Relaxed structures from a DFT study of ZrCl4 adsorbed on β-Si3N4(0001) with 6.0 OH and 6.0 NH per nm²

They can include metastable forms and reference structures, such as a clean host or a free molecule. Learned potentials proposed many of the starting structures, and made any amorphous part.

A slab (Cl4H36N60O9Si45Zr), relaxed in r2SCAN+rVV10 with the first 60 atoms held:
155
Lattice="13.1581 0 0 -6.5791 11.3953 0 0 0 29" pbc="T T F"
H 10.907 0.976 5
H 6.859 1.361 5
H 1.971 1.461 5
H 4.328 4.775 5
H 0.28 5.159 5
H 8.55 5.26 5
H -2.251 8.573 5
H 6.859 8.957 5
H 1.971 9.058 5
H 4.546 1.866 5.36
H -0.657 2.727 5.36
H 9.268 3.005 5.359
H -2.033 5.664 5.36
H 5.922 6.525 5.36
H 2.689 6.803 5.359
H 4.546 9.463 5.36
H -0.657 10.323 5.36
H -3.89 10.602 5.359
N 8.772 0 6.197
Si 10.487 0.212 6.197
Si 7.731 1.379 6.197
Si 1.52 2.207 6.197
N -0.203 2.392 6.197
N 4.609 2.426 6.197
N 8.752 2.779 6.197
N 2.193 3.798 6.197
Si 3.908 4.011 6.197
Si 1.152 5.177 6.197
Si 8.099 6.006 6.197
N -1.97 6.225 6.197
N 6.376 6.191 6.197
N 2.173 6.577 6.197
N -4.386 7.597 6.197
Si -2.672 7.809 6.197
Si 7.731 8.975 6.197
Si 1.52 9.804 6.197
N -0.203 9.989 6.197
N 4.609 10.023 6.197
N -4.406 10.375 6.197
N 4.386 0 7.649
N 10.985 1.02 7.649
N 1.97 1.372 7.649
N 6.782 1.406 7.649
Si 5.059 1.591 7.649
Si -1.152 2.42 7.649
Si 9.251 3.586 7.649
N -2.193 3.799 7.649
N 4.406 4.818 7.649
N 0.203 5.205 7.649
N 8.549 5.171 7.649
Si -1.52 5.389 7.649
Si 5.427 6.218 7.649
Si 2.672 7.384 7.649
N 4.386 7.597 7.649
N -2.173 8.617 7.649
N 1.97 8.969 7.649
N 6.782 9.003 7.649
Si 5.059 9.188 7.649
Si -1.152 10.017 7.649
Si -3.908 11.183 7.649
Si 10.484 0.205 9.097
Si 7.74 1.388 9.098
Si 1.501 2.211 9.097
N -0.22 2.389 9.102
N 4.61 2.411 9.101
N 8.761 2.791 9.099
N 2.191 3.795 9.121
Si 3.911 4.005 9.102
Si 1.16 5.191 9.1
Si 8.089 6.005 9.093
N -1.958 6.21 9.104
N 6.364 6.203 9.097
N 2.186 6.588 9.097
N -4.384 7.596 9.107
Si -2.665 7.793 9.093
Si 7.733 8.972 9.097
Si 1.507 9.807 9.097
N -0.222 9.995 9.098
N 4.62 10.016 9.101
N -4.391 10.379 9.11
N 2.188 11.394 9.101
N 10.954 1.021 10.538
N 6.795 1.418 10.545
N 4.399 4.826 10.544
N 0.221 5.224 10.549
N 8.562 5.181 10.53
N -2.183 8.614 10.541
N 1.941 8.973 10.542
N 6.792 9.007 10.549
Si -3.887 11.223 10.525
N 1.954 1.368 10.556
Si 5.085 1.606 10.57
Si -1.166 2.396 10.57
Si 9.248 3.598 10.564
Si -1.495 5.377 10.569
Si 5.42 6.224 10.561
Si 2.664 7.407 10.563
Si 5.062 9.203 10.577
Si -1.148 10.002 10.567
N 4.39 0 10.684
N -2.191 3.795 10.669
N 4.381 7.611 10.656
N -0.141 2.384 11.935
N 4.58 2.485 11.944
N 6.455 6.238 11.916
Si 10.457 0.246 12.014
Si 7.719 1.361 12.018
Si 1.545 2.241 12.011
N 8.727 2.75 11.976
Si 3.9 4.049 12.005
Si 1.145 5.161 12.02
Si 8.131 6.003 11.994
N -1.976 6.252 11.977
N 2.163 6.542 11.964
Si -2.665 7.811 12
Si 7.648 8.829 12.027
Si 1.551 9.814 12.014
N -0.163 9.998 11.972
N 4.601 10.103 11.954
N -4.453 10.341 12.042
N 8.758 0.004 12.086
N 2.201 3.812 12.123
N -4.357 7.589 12.082
H 2.918 6.483 12.645
H -3.628 10.127 12.627
H -0.462 10.708 12.642
H -4.93 11.07 12.597
H 4.319 1.895 12.729
H 9.483 2.675 12.657
H -2.418 5.638 12.661
H -0.585 2.786 12.754
H 5.961 6.309 12.799
H 4.451 9.515 12.768
O 6.78 1.235 13.344
O 10.826 1.177 13.298
O 2.032 1.369 13.3
H 8.426 4.277 13.306
O 4.379 4.983 13.266
O 8.649 5.22 13.324
H 1.846 8.069 13.304
O -2.294 8.74 13.29
O 2.061 9.012 13.334
H -1.374 9.05 13.285
O 0.214 5.108 13.355
H -0.486 5.773 13.366
O 6.748 8.844 13.356
H 6.195 1.952 13.611
H 11.577 0.924 13.862
H 6.641 9.638 13.911
H 4.245 4.56 14.129
Cl 13.085 0.004 15.104
Zr 2.118 1.254 15.276
Cl 4.249 2.511 15.262
Cl -3.398 10.661 15.956
Cl 1.075 2.859 16.644

A slab (Cl4H36N60O9Si45Zr), relaxed in r2SCAN+rVV10 with the first 60 atoms held:
155
Lattice="13.1581 0 0 -6.5791 11.3953 0 0 0 29" pbc="T T F"
H 10.907 0.976 5
H 6.859 1.361 5
H 1.971 1.461 5
H 4.328 4.775 5
H 0.28 5.159 5
H 8.55 5.26 5
H -2.251 8.573 5
H 6.859 8.957 5
H 1.971 9.058 5
H 4.546 1.866 5.36
H -0.657 2.727 5.36
H 9.268 3.005 5.359
H -2.033 5.664 5.36
H 5.922 6.525 5.36
H 2.689 6.803 5.359
H 4.546 9.463 5.36
H -0.657 10.323 5.36
H -3.89 10.602 5.359
N 8.772 0 6.197
Si 10.487 0.212 6.197
Si 7.731 1.379 6.197
Si 1.52 2.207 6.197
N -0.203 2.392 6.197
N 4.609 2.426 6.197
N 8.752 2.779 6.197
N 2.193 3.798 6.197
Si 3.908 4.011 6.197
Si 1.152 5.177 6.197
Si 8.099 6.006 6.197
N -1.97 6.225 6.197
N 6.376 6.191 6.197
N 2.173 6.577 6.197
N -4.386 7.597 6.197
Si -2.672 7.809 6.197
Si 7.731 8.975 6.197
Si 1.52 9.804 6.197
N -0.203 9.989 6.197
N 4.609 10.023 6.197
N -4.406 10.375 6.197
N 4.386 0 7.649
N 10.985 1.02 7.649
N 1.97 1.372 7.649
N 6.782 1.406 7.649
Si 5.059 1.591 7.649
Si -1.152 2.42 7.649
Si 9.251 3.586 7.649
N -2.193 3.799 7.649
N 4.406 4.818 7.649
N 0.203 5.205 7.649
N 8.549 5.171 7.649
Si -1.52 5.389 7.649
Si 5.427 6.218 7.649
Si 2.672 7.384 7.649
N 4.386 7.597 7.649
N -2.173 8.617 7.649
N 1.97 8.969 7.649
N 6.782 9.003 7.649
Si 5.059 9.188 7.649
Si -1.152 10.017 7.649
Si -3.908 11.183 7.649
Si 10.484 0.205 9.097
Si 7.74 1.388 9.098
Si 1.501 2.211 9.098
N -0.22 2.389 9.102
N 4.61 2.411 9.101
N 8.761 2.791 9.099
N 2.191 3.795 9.121
Si 3.911 4.005 9.102
Si 1.16 5.191 9.1
Si 8.089 6.005 9.093
N -1.958 6.21 9.104
N 6.364 6.203 9.097
N 2.186 6.588 9.097
N -4.384 7.596 9.107
Si -2.665 7.793 9.093
Si 7.733 8.972 9.097
Si 1.507 9.807 9.097
N -0.222 9.995 9.099
N 4.62 10.016 9.101
N -4.39 10.379 9.111
N 2.189 11.393 9.101
N 10.954 1.021 10.538
N 6.795 1.418 10.545
N 4.399 4.825 10.544
N 0.221 5.223 10.549
N 8.562 5.181 10.53
N -2.182 8.614 10.541
N 1.941 8.972 10.542
N 6.793 9.007 10.549
Si -3.886 11.223 10.525
N 1.954 1.368 10.556
Si 5.086 1.606 10.57
Si -1.166 2.396 10.57
Si 9.248 3.598 10.565
Si -1.495 5.377 10.569
Si 5.42 6.224 10.561
Si 2.664 7.406 10.563
Si 5.063 9.203 10.577
Si -1.148 10.002 10.567
N 4.39 0 10.684
N -2.191 3.795 10.669
N 4.382 7.61 10.656
N -0.141 2.385 11.935
N 4.581 2.486 11.944
N 6.455 6.237 11.916
Si 10.457 0.246 12.014
Si 7.72 1.36 12.018
Si 1.545 2.24 12.012
N 8.727 2.749 11.976
Si 3.9 4.049 12.005
Si 1.145 5.16 12.02
Si 8.132 6.003 11.994
N -1.976 6.252 11.977
N 2.163 6.541 11.964
Si -2.665 7.811 11.999
Si 7.649 8.831 12.028
Si 1.552 9.814 12.014
N -0.163 9.999 11.972
N 4.601 10.102 11.953
N -4.451 10.34 12.043
N 8.759 0.004 12.086
N 2.201 3.811 12.124
N -4.356 7.59 12.082
H 2.918 6.484 12.645
H -3.624 10.123 12.625
H -0.463 10.708 12.643
H -4.923 11.072 12.599
H 4.324 1.895 12.73
H 9.483 2.676 12.658
H -2.417 5.637 12.661
H -0.586 2.786 12.754
H 5.962 6.309 12.799
H 4.456 9.515 12.769
O 6.782 1.233 13.345
O 10.827 1.174 13.3
O 2.028 1.369 13.302
H 8.427 4.277 13.304
O 4.378 4.984 13.267
O 8.649 5.219 13.323
H 1.846 8.068 13.304
O -2.293 8.739 13.29
H -1.374 9.049 13.288
O 2.06 9.011 13.334
O 0.215 5.109 13.355
H -0.487 5.772 13.365
O 6.746 8.844 13.355
H 6.198 1.949 13.617
H 11.578 0.92 13.864
H 6.648 9.635 13.916
H 4.243 4.563 14.13
Cl 6.51 11.393 15.11
Zr 2.122 1.246 15.278
Cl 4.25 2.507 15.26
Cl -3.388 10.652 15.944
Cl 1.09 2.835 16.674
